Relaxed structures from a DFT study of the Σ3 (22-1)/(001)[1-10] asymmetric tilt grain boundary in rock-salt ZrN

They can include metastable forms and reference structures, such as a clean host or a free molecule. Learned potentials proposed many of the starting structures, and made any amorphous part.

One form of the boundary (64 N and 64 Zr atoms), relaxed in r2SCAN:
128
Lattice="6.4854 0 0 0 9.7281 0.0012 0 1.7742 25.7105" pbc="T T T"
N 0 4.864 0
N 3.243 4.864 0
Zr 4.864 9.723 0.013
Zr 0.001 7.005 0.725
Zr 3.242 7.005 0.725
N 1.621 2.161 0.796
N 4.864 2.156 0.779
Zr 1.621 4.35 1.52
N 0.002 9.186 1.516
N 3.24 9.186 1.516
Zr 4.864 4.28 1.65
N 1.621 6.49 2.222
N 4.864 6.457 2.22
Zr 3.254 1.676 2.358
Zr 6.474 1.676 2.358
Zr 1.621 8.637 3.03
Zr 4.864 8.572 3.019
N 0.054 3.779 3.051
N 3.189 3.779 3.051
N 4.864 0.951 3.799
Zr 3.244 5.918 3.774
Zr 6.484 5.918 3.774
N 1.621 1.138 3.881
N 0.006 8.131 4.492
N 3.237 8.131 4.492
Zr 1.621 3.198 4.727
Zr 3.34 0.561 5.316
Zr 6.388 0.561 5.316
Zr 4.864 4.053 5.927
N 0.005 2.606 6.03
N 3.238 2.606 6.03
N 3.281 5.758 5.995
N 6.447 5.758 5.995
Zr 1.621 7.35 5.966
Zr 4.864 7.456 5.993
N 4.864 9.614 6.753
N 4.864 4.119 8.145
Zr 0.093 2.544 8.179
Zr 3.15 2.544 8.179
Zr 0.013 5.73 8.156
Zr 3.23 5.73 8.156
Zr 3.253 9.022 8.249
Zr 6.475 9.022 8.249
N 1.621 0.937 8.344
N 4.864 7.285 8.292
N 1.621 7.388 8.28
N 1.621 4.11 8.384
Zr 4.864 4.127 10.538
N 3.244 5.746 10.537
N 6.484 5.746 10.537
Zr 1.621 7.363 10.529
Zr 4.864 7.389 10.527
N 0.019 8.989 10.545
N 3.223 8.989 10.545
Zr 1.621 0.882 10.555
Zr 4.864 0.913 10.594
N 0.009 2.524 10.553
N 3.234 2.524 10.553
Zr 1.621 4.113 10.611
N 1.621 0.889 12.85
N 4.864 7.36 12.813
N 4.864 0.888 12.859
Zr 3.245 2.514 12.856
Zr 6.483 2.514 12.856
N 1.621 4.146 12.897
N 4.864 4.134 12.852
Zr 0 5.753 12.855
Zr 3.243 5.753 12.855
N 1.621 7.371 12.858
Zr 0.002 8.991 12.854
Zr 3.24 8.991 12.854
Zr 4.864 7.392 15.099
Zr 1.621 10.592 15.116
N 3.262 2.517 15.166
N 6.466 2.517 15.166
Zr 1.621 4.116 15.184
Zr 4.864 4.142 15.181
N 0.001 5.759 15.173
N 3.242 5.759 15.173
Zr 1.621 7.378 15.172
N 3.252 8.982 15.157
N 6.476 8.982 15.157
Zr 4.864 10.623 15.155
N 4.864 7.396 17.327
N 4.864 4.118 17.43
N 1.621 4.22 17.418
N 4.864 10.569 17.367
Zr 0.011 2.483 17.461
Zr 3.232 2.483 17.461
Zr 3.335 8.961 17.531
Zr 6.393 8.961 17.531
Zr 3.255 5.775 17.554
Zr 6.473 5.775 17.554
N 1.621 7.387 17.565
N 1.621 1.892 18.957
Zr 1.621 4.05 19.718
Zr 4.864 4.156 19.745
N 0.038 5.748 19.715
N 3.204 5.748 19.715
N 3.248 8.899 19.68
N 6.481 8.899 19.68
Zr 1.621 7.452 19.783
Zr 0.098 10.945 20.395
Zr 3.145 10.945 20.395
Zr 4.864 8.308 20.984
N 3.249 3.375 21.218
N 6.479 3.375 21.218
N 4.864 10.367 21.83
Zr 0.002 5.588 21.936
Zr 3.241 5.588 21.936
N 1.621 10.554 21.911
Zr 1.621 2.933 22.691
Zr 4.864 2.869 22.681
N 3.297 7.727 22.659
N 6.431 7.727 22.659
Zr 0.012 9.83 23.352
Zr 3.231 9.83 23.352
N 1.621 5.048 23.49
N 4.864 5.015 23.489
Zr 1.621 7.226 24.06
N 3.245 2.319 24.194
N 6.483 2.319 24.194
Zr 4.864 7.156 24.19
N 1.621 9.349 24.931
N 4.864 9.345 24.914
Zr 3.244 4.5 24.985
Zr 6.484 4.5 24.985
Zr 1.621 1.782 25.697

One form of the boundary (39 N and 39 Zr atoms), relaxed in r2SCAN:
78
Lattice="3.2427 0 0 0 9.7281 -0.0002 1.6214 -4.1951 31.228" pbc="T T T"
Zr 2.432 3.524 0.361
N 0.811 8.375 0.404
Zr 0.811 0.824 1.126
N 2.432 5.677 1.169
N 0.811 2.979 1.913
Zr 2.432 7.838 1.917
N 2.432 0.264 2.655
Zr 0.811 5.134 2.678
Zr 2.432 2.408 3.419
N 0.811 7.288 3.471
Zr 0.811 -0.282 4.222
N 2.432 4.593 4.221
N 0.811 1.858 4.923
Zr 2.432 6.839 5.063
N 2.432 8.941 5.582
Zr 0.811 3.997 5.752
Zr 2.432 1.267 6.466
N 0.811 6.124 6.48
N 2.432 3.498 7.184
Zr 2.432 5.787 7.959
Zr 0.811 -0.593 8.729
N 2.432 1.083 8.715
Zr 0.811 2.826 8.68
N 2.432 7.727 8.831
N 0.811 -0.482 10.934
Zr 2.432 1.174 10.935
N 0.811 2.774 11.012
Zr 2.432 4.429 11.032
Zr 2.432 7.55 11.03
N 0.811 6.038 11.141
Zr 0.811 -0.472 13.291
N 2.432 1.146 13.273
Zr 0.811 2.758 13.307
N 2.432 4.387 13.308
N 2.432 7.629 13.323
Zr 0.811 6.003 13.371
Zr 2.432 -2.098 15.614
N 0.811 -0.474 15.556
Zr 2.432 1.154 15.593
N 0.811 2.766 15.614
Zr 2.432 4.378 15.635
N 4.053 6.006 15.671
N 2.432 -2.097 17.905
Zr 4.053 -0.471 17.857
N 2.432 1.145 17.92
Zr 4.053 2.774 17.921
Zr 4.053 6.004 17.937
N 2.432 4.386 17.955
N 4.053 -0.506 20.087
Zr 2.432 -2.018 20.198
Zr 2.432 1.103 20.196
N 4.053 2.758 20.216
Zr 2.432 4.359 20.293
N 4.053 6.014 20.294
N 2.432 -2.194 22.397
Zr 4.053 2.707 22.548
N 2.432 4.45 22.513
Zr 4.053 6.125 22.499
Zr 2.432 -0.255 23.269
N 2.432 2.035 24.044
N 4.053 -0.592 24.748
Zr 2.432 4.265 24.762
Zr 4.053 1.535 25.476
N 2.432 -3.409 25.646
Zr 2.432 -1.307 26.164
N 4.053 3.674 26.305
N 2.432 0.939 27.007
Zr 4.053 5.814 27.006
N 4.053 -1.756 27.757
Zr 2.432 3.124 27.809
Zr 4.053 0.399 28.55
N 2.432 5.268 28.572
Zr 2.432 -2.305 29.311
N 4.053 2.554 29.315
N 2.432 -0.145 30.059
Zr 4.053 4.708 30.102
N 4.053 -2.843 30.824
Zr 2.432 2.008 30.867

One form of the boundary (32 N and 32 Zr atoms), relaxed in r2SCAN:
64
Lattice="3.2427 0 0 0 9.7281 0.0041 0 -1.3774 25.69" pbc="T T T"
N 0.811 3.517 0.359
Zr 2.432 8.367 0.409
N 2.432 0.8 1.115
Zr 0.811 5.669 1.17
Zr 2.432 2.953 1.862
N 0.811 7.804 1.988
Zr 0.811 0.264 2.661
N 2.432 5.134 2.702
N 0.811 2.405 3.363
Zr 2.432 7.391 3.627
N 2.432 9.481 4.043
Zr 0.811 4.537 4.238
N 0.811 6.647 4.839
Zr 2.432 1.79 4.895
N 2.432 3.97 5.615
Zr 0.811 6.706 6.949
Zr 0.811 3.322 7.105
Zr 0.811 0.037 7.156
N 2.432 1.635 7.16
N 2.432 8.228 7.19
N 0.811 0.109 9.359
Zr 2.432 1.76 9.382
N 0.811 3.342 9.402
Zr 2.432 5.003 9.391
N 0.811 6.62 9.411
Zr 2.432 8.158 9.44
Zr 0.811 0.113 11.713
N 2.432 1.755 11.69
Zr 0.811 3.371 11.656
N 2.432 4.984 11.711
Zr 0.811 6.61 11.696
N 2.432 8.221 11.712
N 0.811 0.141 13.979
Zr 2.432 1.751 13.995
N 0.811 3.377 13.98
Zr 2.432 4.991 14.035
N 0.811 6.607 14
Zr 2.432 8.248 13.978
Zr 0.811 0.204 16.251
N 2.432 1.742 16.28
Zr 0.811 3.359 16.299
N 2.432 5.019 16.288
Zr 0.811 6.602 16.309
N 2.432 8.253 16.332
N 0.811 0.133 18.501
N 0.811 6.727 18.53
Zr 2.432 8.325 18.535
Zr 2.432 5.039 18.585
Zr 2.432 1.655 18.741
N 0.811 4.392 20.076
Zr 0.811 6.571 20.795
N 2.432 1.715 20.851
Zr 2.432 3.824 21.452
N 0.811 -1.119 21.647
Zr 0.811 0.97 22.063
N 2.432 5.956 22.328
N 0.811 3.228 22.989
Zr 2.432 8.097 23.03
N 2.432 0.557 23.703
Zr 0.811 5.409 23.829
Zr 2.432 2.692 24.521
N 0.811 7.562 24.575
Zr 0.811 -0.005 25.281
N 2.432 4.845 25.332

One form of the boundary (39 N and 39 Zr atoms), relaxed in r2SCAN:
78
Lattice="3.2427 0 0 0 9.7281 0.0004 1.6214 -4.2579 31.2242" pbc="T T T"
Zr 2.432 3.51 0.354
N 0.811 8.371 0.402
Zr 0.811 0.804 1.139
N 2.432 5.667 1.155
N 0.811 2.98 1.894
Zr 2.432 7.831 1.972
N 2.432 0.273 2.637
Zr 0.811 5.165 2.668
Zr 2.432 2.402 3.398
N 0.811 7.276 3.492
Zr 0.811 -0.264 4.199
N 2.432 4.618 4.22
N 0.811 1.944 4.869
Zr 2.432 6.695 5.041
Zr 0.811 3.961 5.773
N 0.811 -0.33 6.402
Zr 2.432 1.237 6.405
N 0.811 6.096 6.474
N 2.432 3.45 7.179
Zr 2.432 5.769 7.969
Zr 0.811 -0.611 8.465
N 2.432 1.034 8.71
Zr 0.811 2.813 8.67
N 2.432 7.694 8.826
Zr 2.432 1.12 10.922
N 0.811 -0.513 10.991
N 0.811 2.731 10.997
Zr 2.432 4.394 11.031
Zr 2.432 7.551 10.984
N 0.811 6.025 11.13
Zr 0.811 -0.5 13.32
N 2.432 1.105 13.262
Zr 0.811 2.725 13.293
N 2.432 4.356 13.301
N 2.432 7.612 13.302
Zr 0.811 5.974 13.364
Zr 2.432 -2.128 15.612
N 0.811 -0.506 15.575
Zr 2.432 1.122 15.601
N 0.811 2.736 15.612
Zr 2.432 4.349 15.624
N 4.053 5.977 15.649
N 2.432 -2.141 17.923
Zr 4.053 -0.503 17.86
N 2.432 1.115 17.923
Zr 4.053 2.746 17.931
Zr 4.053 5.972 17.905
N 2.432 4.366 17.962
N 4.053 -0.554 20.094
Zr 2.432 -2.08 20.24
Zr 2.432 1.077 20.193
N 4.053 2.74 20.228
N 4.053 5.984 20.233
Zr 2.432 4.352 20.303
N 2.432 -2.223 22.399
N 2.432 4.437 22.515
Zr 4.053 2.658 22.554
Zr 4.053 6.083 22.759
Zr 2.432 -0.298 23.255
N 2.432 2.021 24.045
N 4.053 -0.625 24.75
Zr 2.432 4.235 24.819
N 4.053 5.802 24.822
Zr 4.053 1.511 25.452
Zr 2.432 -1.224 26.184
N 4.053 3.527 26.355
N 2.432 0.853 27.004
Zr 4.053 5.735 27.026
N 4.053 -1.805 27.732
Zr 2.432 3.069 27.826
Zr 4.053 0.306 28.556
N 2.432 5.199 28.588
Zr 2.432 -2.359 29.252
N 4.053 2.492 29.331
N 2.432 -0.195 30.07
Zr 4.053 4.668 30.086
N 4.053 -2.9 30.822
Zr 2.432 1.962 30.87

One form of the boundary (35 N and 35 Zr atoms), relaxed in r2SCAN:
70
Lattice="3.2427 0 0 0 9.7281 0.0008 -1.6214 0.3618 28.0952" pbc="T T T"
N 1.621 0 0
Zr 0 4.864 0
Zr 1.621 2.152 0.71
N 0 7.018 0.796
N 1.621 4.316 1.525
Zr 0 9.181 1.521
N 0 1.628 2.254
Zr 1.621 6.495 2.321
Zr 0 3.764 3.046
N 1.621 8.634 3.143
Zr 1.621 1.085 3.827
N 0 5.954 3.839
N 1.621 3.199 4.494
Zr 0 8.237 4.79
N 0 0.595 5.191
Zr 1.621 5.417 5.28
Zr 0 2.669 6.042
N 1.621 7.439 5.993
Zr 1.621 7.461 8.149
Zr 1.621 0.921 8.333
N 0 2.595 8.28
Zr 1.621 4.261 8.353
N 0 5.908 8.391
N 0 9.082 8.367
N 1.621 0.977 10.547
Zr 0 2.602 10.54
N 1.621 4.241 10.599
Zr 0 5.87 10.627
N 1.621 7.478 10.568
Zr 0 9.064 10.637
Zr 1.621 0.993 12.902
N 0 2.614 12.877
Zr 1.621 4.228 12.899
N 0 5.854 12.93
Zr 1.621 7.479 12.909
N 0 9.095 12.923
N 1.621 0.997 15.172
Zr 0 2.613 15.186
N 1.621 4.238 15.165
Zr 0 5.865 15.196
N 1.621 7.478 15.218
Zr 0 9.1 15.194
Zr 1.621 1.028 17.458
N 0 2.614 17.527
Zr 1.621 4.222 17.469
N 0 5.851 17.496
N 0 9.115 17.548
Zr 1.621 7.49 17.555
N 1.621 1.01 19.728
N 1.621 4.184 19.704
Zr 0 5.831 19.742
N 1.621 7.497 19.815
Zr 0 9.171 19.762
Zr 0 2.631 19.946
N 0 2.653 22.103
Zr 1.621 7.423 22.053
Zr 0 4.675 22.815
N 1.621 9.497 22.905
Zr 1.621 1.856 23.305
N 0 6.894 23.602
N 1.621 4.138 24.256
Zr 0 9.007 24.269
N 0 1.458 24.952
Zr 1.621 6.328 25.049
Zr 0 3.597 25.774
N 1.621 8.464 25.841
Zr 1.621 0.911 26.574
N 0 5.776 26.57
N 1.621 3.074 27.299
Zr 0 7.94 27.385
